Relaxed structures from a DFT study of gaseous Zr(NHMe)4; name: tetrakis(methylamido)zirconium

They can include metastable forms and fragments. An ion may have rearranged or come apart. Learned potentials proposed many of the starting structures.

The neutral form of Zr(NHMe)4 (4 C, 16 H, 4 N and 1 Zr atoms, singlet), relaxed in ωB97X-D3(BJ):
25
pbc="F F F"
Zr 0.038 0.165 0.474
C -2.034 -0.264 2.521
N -0.589 -0.125 2.393
H -2.491 0.517 3.155
H -2.507 -0.165 1.523
H -2.343 -1.25 2.914
H -0.107 -0.202 3.276
C -0.893 2.344 -1.564
N -0.675 1.978 -0.173
H -0.333 3.251 -1.859
H -0.548 1.53 -2.224
H -1.959 2.514 -1.804
H -0.993 2.704 0.457
C 2.918 -0.952 0.293
N 2.081 0.239 0.357
H 2.287 -1.854 0.368
H 3.652 -1.004 1.118
H 3.477 -1.033 -0.659
H 2.623 1.087 0.255
C -0.063 -1.488 -2.101
N -0.592 -1.364 -0.749
H 0.706 -0.713 -2.272
H -0.834 -1.352 -2.883
H 0.432 -2.461 -2.28
H -1.253 -2.099 -0.537

The cation of Zr(NHMe)4 (4 C, 16 H, 4 N and 1 Zr atoms, charge +1, doublet), relaxed in ωB97X-D3(BJ):
25
pbc="F F F"
Zr -0.004 0.404 0.272
C -1.845 -0.371 2.44
N -0.483 -0.589 1.946
H -1.858 0.121 3.425
H -2.395 0.29 1.742
H -2.416 -1.311 2.507
H 0.051 -1.197 2.555
C -0.507 2.891 -1.186
N -1.072 2.045 -0.132
H -0.199 3.88 -0.811
H 0.399 2.411 -1.606
H -1.207 3.034 -2.025
H -1.91 2.441 0.274
C 2.741 -0.659 0.342
N 1.941 0.437 -0.208
H 2.088 -1.352 0.909
H 3.512 -0.305 1.045
H 3.233 -1.253 -0.446
H 2.502 1.095 -0.734
C -0.124 -2.241 -1.745
N -0.811 -1.089 -1.241
H 0.883 -2.323 -1.318
H -0.055 -2.179 -2.848
H -0.708 -3.155 -1.526
H -1.754 -1.023 -1.63

The anion of Zr(NHMe)4 (4 C, 16 H, 4 N and 1 Zr atoms, charge -1, doublet), relaxed in ωB97X-D3(BJ):
25
pbc="F F F"
Zr -0.019 -0.735 0.246
C 2.416 0.077 -1.713
N 1.92 -0.634 -0.556
H 1.57 0.546 -2.244
H 3.13 0.893 -1.466
H 2.926 -0.582 -2.45
H 2.667 -1.098 -0.052
C 1.321 -0.431 3.044
N 0.541 -1.33 2.214
H 0.792 -0.092 3.963
H 1.564 0.485 2.475
H 2.295 -0.857 3.374
H 0.314 -2.18 2.707
C -1.536 2.104 0.116
N -1.105 0.949 0.872
H -2.633 2.278 0.161
H -1.286 1.956 -0.948
H -1.049 3.053 0.431
H -1.356 1.027 1.852
C -2.425 -0.803 -1.954
N -1.02 -0.916 -1.621
H -2.945 -1.781 -2.049
H -2.948 -0.246 -1.158
H -2.604 -0.248 -2.902
H -0.53 -1.434 -2.343
